Relaxed structures: Fm-3m Rh(100) on P4/mmm TiAlN2(001) [rock salt (100)]

5 cells of Rh(100) on 4 of TiAlN2(001), with [031] along [100]; the film is strained by −2.5% and −2.5% in the plane and +2.3% along its normal. The learned potential PET-MAD placed the film on the substrate, for up to three pairs of terminations. DFT then relaxed up to 6 Å on each side of the interface, with the rest of the substrate held and the rest of the film rigid, and the same atoms of each slab alone.

The interface (Al12N24Rh35Ti12), relaxed in r2SCAN+rVV10:
83
Lattice="5.8468 0 0 0 5.8468 0 0 0 38.4" pbc="T T F"
N 1.457 1.462 6.973
N 4.38 1.462 6.973
N 1.457 4.386 6.973
N 4.38 4.386 6.973
Al 0 0.003 7.059
Al 2.923 0.003 7.059
Al 0 2.926 7.059
Al 2.923 2.926 7.059
N 2.923 0 9.137
N 5.846 0 9.137
Ti 1.461 1.462 9.131
Ti 4.385 1.462 9.131
N 2.923 2.923 9.137
N 5.846 2.923 9.137
Ti 1.461 4.385 9.131
Ti 4.385 4.385 9.131
Al 0 0 11.216
Al 2.923 0 11.216
N 1.462 1.462 11.216
N 4.385 1.462 11.216
Al 0 2.923 11.216
Al 2.923 2.923 11.216
N 1.462 4.385 11.216
N 4.385 4.385 11.216
N 0 0 13.287
N 2.924 0 13.27
Ti 1.468 1.468 13.337
Ti 4.379 1.468 13.337
N 0 2.923 13.27
N 2.924 2.923 13.253
Ti 1.468 4.379 13.337
Ti 4.379 4.379 13.337
N 1.475 1.476 15.357
N 4.371 1.475 15.357
N 1.476 4.372 15.357
N 4.372 4.371 15.357
Al 0 0 15.462
Al 2.924 0 15.478
Al 0 2.923 15.478
Al 2.924 2.923 15.526
N 0.001 0 17.345
N 2.924 0 17.371
N 0 2.923 17.371
N 2.924 2.923 17.495
Ti 1.474 1.404 17.816
Ti 4.443 1.473 17.816
Ti 1.405 4.373 17.817
Ti 4.374 4.442 17.816
Rh 2.927 2.923 19.604
Rh 4.099 0.572 20.09
Rh 0.576 1.751 20.09
Rh 5.278 4.095 20.09
Rh 1.755 5.274 20.09
Rh 4.651 2.347 21.95
Rh 0.003 0 21.957
Rh 2.35 1.199 21.95
Rh 1.202 3.5 21.95
Rh 3.503 4.647 21.95
Rh 4.095 0.583 23.879
Rh 0.586 1.754 23.878
Rh 2.927 2.923 23.902
Rh 5.267 4.092 23.879
Rh 1.758 5.264 23.879
Rh 0.003 0 25.82
Rh 2.342 1.169 25.82
Rh 4.681 2.338 25.82
Rh 1.173 3.508 25.82
Rh 3.511 4.677 25.82
Rh 4.097 0.585 27.755
Rh 0.589 1.754 27.755
Rh 2.928 2.924 27.755
Rh 5.266 4.093 27.755
Rh 1.758 5.263 27.755
Rh 2.344 1.168 29.683
Rh 4.683 2.338 29.683
Rh 1.175 3.507 29.683
Rh 3.513 4.676 29.683
Rh 0.005 5.846 29.683
Rh 4.101 0.585 31.56
Rh 0.593 1.754 31.56
Rh 2.932 2.923 31.56
Rh 5.271 4.093 31.56
Rh 1.762 5.262 31.56

The strained slab of Fm-3m Rh(100) alone (Rh35), relaxed in r2SCAN+rVV10:
35
Lattice="5.8468 0 0 0 5.8468 0 0 0 25.6" pbc="T T F"
Rh 4.101 0.583 7.061
Rh 0.593 1.753 7.061
Rh 2.932 2.922 7.061
Rh 5.271 4.091 7.061
Rh 1.762 5.261 7.06
Rh 2.344 1.167 8.937
Rh 4.682 2.337 8.937
Rh 1.175 3.506 8.938
Rh 3.513 4.675 8.937
Rh 0.005 5.845 8.937
Rh 4.096 0.584 10.867
Rh 0.588 1.753 10.867
Rh 2.927 2.922 10.867
Rh 5.265 4.092 10.867
Rh 1.757 5.261 10.867
Rh 2.342 1.168 12.8
Rh 4.681 2.338 12.8
Rh 1.173 3.507 12.8
Rh 3.511 4.676 12.8
Rh 0.003 5.846 12.8
Rh 4.097 0.584 14.735
Rh 0.589 1.754 14.735
Rh 2.928 2.923 14.735
Rh 5.266 4.092 14.735
Rh 1.758 5.262 14.735
Rh 2.344 1.167 16.663
Rh 4.683 2.337 16.663
Rh 1.175 3.506 16.663
Rh 3.514 4.675 16.663
Rh 0.005 5.845 16.663
Rh 4.101 0.584 18.54
Rh 0.593 1.753 18.54
Rh 2.932 2.922 18.54
Rh 5.271 4.092 18.54
Rh 1.763 5.261 18.54

The interface (Al12N24Rh35Ti12), relaxed in r2SCAN+rVV10:
83
Lattice="5.8468 0 0 0 5.8468 0 0 0 38.4" pbc="T T F"
N 2.918 0 7.024
N 5.842 0 7.024
N 2.918 2.923 7.024
N 5.842 2.923 7.024
Ti 1.457 1.46 7.074
Ti 4.38 1.46 7.074
Ti 1.457 4.384 7.074
Ti 4.38 4.384 7.074
Al 0 0 9.081
Al 2.924 0 9.081
N 1.461 1.462 9.081
N 4.384 1.462 9.081
Al 0 2.924 9.081
Al 2.924 2.924 9.081
N 1.461 4.385 9.081
N 4.384 4.385 9.081
N 0 0 11.16
N 2.923 0 11.16
Ti 1.462 1.462 11.16
Ti 4.385 1.462 11.16
N 0 2.923 11.16
N 2.923 2.923 11.16
Ti 1.462 4.385 11.16
Ti 4.385 4.385 11.16
N 1.457 1.466 13.196
N 4.379 1.466 13.199
N 1.471 4.389 13.196
N 4.394 4.389 13.196
Al 0.006 0.004 13.323
Al 2.927 0.004 13.323
Al 0 2.925 13.324
Al 2.922 2.925 13.323
N 0.01 0.007 15.244
N 2.933 0.005 15.248
N 2.922 2.93 15.248
N 5.844 2.929 15.247
Ti 1.358 1.46 15.678
Ti 4.276 1.462 15.672
Ti 1.578 4.381 15.671
Ti 4.495 4.39 15.652
N 0.824 1.516 17.512
N 3.741 1.534 17.531
N 2.058 4.453 17.526
N 4.971 4.45 17.5
Al 5.215 2.607 18.252
Al 0.626 5.48 18.294
Al 3.551 5.532 18.323
Al 2.251 2.564 18.39
Rh 1.733 0.792 20.418
Rh 4.052 1.981 20.449
Rh 0.559 3.149 20.434
Rh 2.887 4.305 20.466
Rh 5.218 5.492 20.462
Rh 5.811 1.39 22.331
Rh 4.633 3.72 22.335
Rh 1.131 4.901 22.349
Rh 3.46 0.219 22.356
Rh 2.298 2.554 22.363
Rh 1.706 0.804 24.291
Rh 4.051 1.97 24.29
Rh 0.537 3.142 24.278
Rh 2.879 4.311 24.291
Rh 5.216 5.479 24.278
Rh 3.462 0.217 26.223
Rh 5.801 1.387 26.223
Rh 2.293 2.556 26.223
Rh 4.631 3.725 26.223
Rh 1.123 4.895 26.223
Rh 1.709 0.803 28.158
Rh 4.048 1.972 28.158
Rh 0.539 3.141 28.158
Rh 2.878 4.311 28.158
Rh 5.217 5.48 28.158
Rh 3.464 0.216 30.086
Rh 5.803 1.386 30.086
Rh 2.295 2.555 30.086
Rh 4.633 3.724 30.086
Rh 1.125 4.894 30.086
Rh 1.713 0.802 31.962
Rh 4.052 1.971 31.962
Rh 0.544 3.141 31.962
Rh 2.883 4.31 31.962
Rh 5.221 5.479 31.962
